Relaxed surfaces of BaC2N2Se2 (C2/c)

Miller indices refer to the conventional cell with roughly a = 11.1 Å, b = 7.0 Å, c = 8.8 Å, beta = 91.7°. A slab's termination, or an adsorbate's site, needn't be the most stable one. Unless it was free, the lattice is the bulk crystal's, which may come from another functional.

A (001) slab (4 Ba, 8 C, 8 N and 8 Se atoms), relaxed in r2SCAN:
28
Lattice="6.5329 0 0 2.8061 5.8996 0 0 0 32.3324" pbc="T T F"
N 4.03 5.025 8.341
C 5.061 4.484 8.457
Se 6.652 3.679 8.655
Ba 5.891 0.476 9.739
Se 2.669 1.501 10.095
C 2.799 3.088 10.894
N 2.852 4.15 11.393
N 6.071 1.499 12.368
C 6.113 2.62 12.724
Se 6.177 4.31 13.276
Ba 2.959 5.141 14.019
Se 2.381 1.848 14.615
C 3.917 1.217 15.254
N 4.936 0.794 15.661
N 3.93 4.807 16.671
C 4.948 4.383 17.079
Se 6.485 3.753 17.717
Ba 5.907 0.46 18.313
Se 2.689 1.291 19.056
C 2.753 2.981 19.609
N 2.795 4.101 19.965
N 6.013 1.45 20.939
C 6.066 2.513 21.439
Se 6.197 4.1 22.237
Ba 2.975 5.125 22.594
Se 2.214 1.922 23.677
C 3.805 1.116 23.875
N 4.836 0.576 23.991

A (100) slab (4 Ba, 8 C, 8 N and 8 Se atoms), relaxed in r2SCAN:
28
Lattice="6.9781 0 0 0 8.7842 0 0 0 25.7849" pbc="T T F"
Se 3.414 2.17 8.004
Se 3.564 6.562 8.004
C 4.709 2.999 8.87
C 2.269 7.391 8.87
N 5.631 3.52 9.398
N 1.347 7.912 9.398
Ba 0.782 1.798 10.175
Ba 6.196 6.19 10.175
N 5.508 0.119 10.814
N 1.47 4.511 10.814
C 4.592 0.508 11.439
C 2.386 4.9 11.439
Se 3.217 1.109 12.398
Se 3.761 5.501 12.398
Se 6.706 2.403 13.387
Se 0.272 6.795 13.387
C 1.103 3.004 14.346
C 5.875 7.396 14.346
N 2.019 3.393 14.971
N 4.959 7.785 14.971
Ba 4.271 1.714 15.61
Ba 2.707 6.106 15.61
N 4.836 4.384 16.387
N 2.142 8.776 16.387
C 1.22 0.513 16.915
C 5.758 4.905 16.915
Se 6.903 1.343 17.781
Se 0.075 5.735 17.781

A (11-1) slab (6 Ba, 12 C, 12 N and 12 Se atoms), relaxed in r2SCAN:
42
Lattice="6.5329 0 0 2.5695 10.4951 0 0 0 30.7684" pbc="T T F"
Se 3.713 3.957 7.848
C 2.264 3.703 8.829
N 1.272 3.526 9.448
N 6.053 8.332 9.487
Ba 5.971 5.649 9.897
C 6.163 9.431 9.867
Se 2.766 6.671 10.322
Se 3.753 0.63 10.432
Ba 0.496 1.435 11.245
C 2.849 8.192 11.236
N 5.123 3.543 11.599
N 2.904 9.192 11.854
C 4.102 3.52 12.182
Se 6.61 6.901 12.937
Se 2.552 3.478 13.054
C 5.049 6.83 13.788
N 6.336 1.301 14.009
N 4.014 6.781 14.345
Ba 2.253 8.999 14.639
C 6.333 2.24 14.717
Se 5.558 10.054 14.995
Se 6.351 3.673 15.774
C 3.006 0.993 16.051
Ba 3.122 4.729 16.13
N 7.894 6.947 16.424
N 3.003 1.931 16.759
C 6.86 6.898 16.98
Se 2.823 10.249 17.715
Se 5.298 6.826 17.832
C 7.807 10.208 18.587
N 2.471 4.535 18.914
N 6.786 10.185 19.17
Ba 2.31 1.798 19.524
C 2.526 5.536 19.532
Se 5.586 2.602 20.336
Se 2.609 7.056 20.447
C 5.745 4.296 20.901
Ba 5.937 8.078 20.871
N 5.856 5.395 21.281
N 4.103 10.201 21.32
C 3.111 10.025 21.94
Se 8.195 9.771 22.92

A (11-2) slab (6 Ba, 12 C, 12 N and 12 Se atoms), relaxed in r2SCAN with the first 14 atoms held:
42
Lattice="6.5329 0 0 -1.1573 14.5876 0 0 0 25.3442" pbc="T T F"
N 6.285 1.588 11.451
C 6.308 2.707 11.789
N 1.348 7.713 11.855
Se 2.83 11.309 11.989
Se -0.176 4.418 12.292
Ba 3.135 5.512 12.302
C 0.347 7.83 12.449
C 1.301 11.469 12.895
Ba 5.047 13.787 13.042
Se 2.982 0.293 13.052
Se 5.351 7.99 13.355
N 0.301 11.586 13.489
C 3.031 2.004 13.556
N 3.054 3.123 13.893
N 2.312 11.43 8.212
C 2.441 12.59 8.193
Se 2.659 14.376 8.172
Se 0.044 6.652 8.401
N 5.158 2.673 8.565
Ba 0.567 0.82 8.938
C 4.11 3.041 8.932
C 5.117 6.865 9.379
Se 2.488 3.598 9.46
Ba 2.259 9.054 9.573
Se 5.579 10.169 9.717
N 4.124 6.98 10.009
C -0.856 11.901 10.088
N -0.798 13.044 10.365
N 2.446 6.255 14.979
C 2.505 7.398 15.256
N 4.057 12.319 15.335
Se 2.603 9.13 15.627
Ba -0.61 10.245 15.772
Se 0.318 1.113 15.884
C 3.065 12.434 15.965
C 5.229 1.67 16.413
Ba 2.239 3.891 16.406
N 4.181 2.039 16.779
Se 1.605 12.647 16.943
N 5.87 7.869 17.132
Se 5.523 4.923 17.172
C 5.74 6.709 17.151

A (11-2) slab (6 Ba, 12 C, 12 N and 12 Se atoms), relaxed in r2SCAN with the first 22 atoms held:
42
Lattice="6.5329 0 0 -1.1573 14.5876 0 0 0 27.8183" pbc="T T F"
Se 0.024 6.598 11.451
Ba 0.329 0.801 11.764
Se 2.393 14.294 11.754
C 4.074 3.119 11.911
C 5.028 6.758 12.357
Ba 2.241 9.076 12.504
Se 5.552 10.169 12.513
Se 2.545 3.278 12.817
N 4.028 6.875 12.95
C -0.932 11.881 13.017
N -0.91 12.999 13.355
N 6.285 1.588 14.463
C 6.308 2.707 14.801
N 1.348 7.713 14.868
Se 2.83 11.309 15.001
Se -0.176 4.418 15.305
Ba 3.135 5.512 15.315
C 0.347 7.83 15.461
C 1.301 11.469 15.908
Se 2.982 0.293 16.064
Ba 5.047 13.787 16.054
Se 5.351 7.99 16.368
Se 3.728 1.834 7.897
Se 2.771 5.346 8.493
C 2.208 2.009 8.783
Ba 5.96 4.267 9.147
N 1.168 2.094 9.341
C 2.752 6.886 9.431
N 2.74 7.859 10.072
N 2.259 11.408 11.138
N 5.104 2.995 11.352
C 2.319 12.55 11.371
C 3.056 2.038 16.448
N 0.272 11.592 16.466
N 3.117 3.18 16.681
N 2.636 6.728 17.746
C 2.623 7.702 18.388
N 4.207 12.494 18.477
Ba -0.584 10.32 18.671
C 3.168 12.578 19.035
Se 2.605 9.241 19.326
Se 1.648 12.753 19.921

A (001) slab (6 Ba, 12 C, 12 N and 12 Se atoms), relaxed in r2SCAN with the first 18 atoms held:
42
Lattice="6.5329 0 0 2.8061 5.8996 0 0 0 41.1121" pbc="T T F"
C 3.956 1.213 15.249
N 4.956 0.762 15.653
N 3.91 4.839 16.68
C 4.91 4.388 17.083
Se 6.439 3.715 17.711
Ba 5.849 0.428 18.361
Se 2.627 1.307 19.012
C 2.676 2.977 19.639
N 2.699 4.074 20.043
N 5.931 1.378 21.07
C 5.953 2.475 21.473
Se 6.002 4.144 22.101
Ba 2.78 5.024 22.751
Se 2.191 1.737 23.401
C 3.719 1.064 24.029
N 4.72 0.613 24.432
N 3.673 4.689 25.459
C 4.673 4.238 25.863
N 4.052 5.044 8.323
C 5.082 4.504 8.443
Se 6.671 3.696 8.646
Ba 5.913 0.49 9.725
Se 2.692 1.517 10.084
C 2.828 3.104 10.882
N 2.884 4.167 11.381
N 6.094 1.511 12.352
C 6.142 2.627 12.719
Se 6.217 4.31 13.291
Ba 3.002 5.164 14.006
Se 2.428 1.87 14.613
Se 6.201 3.581 26.499
Ba 5.627 0.288 27.106
Se 2.412 1.141 27.821
C 2.487 2.824 28.393
N 2.536 3.941 28.76
N 5.746 1.285 29.732
C 5.802 2.347 30.23
Se 5.937 3.934 31.029
Ba 2.717 4.961 31.387
Se 1.958 1.755 32.466
C 3.548 0.948 32.669
N 4.578 0.407 32.789
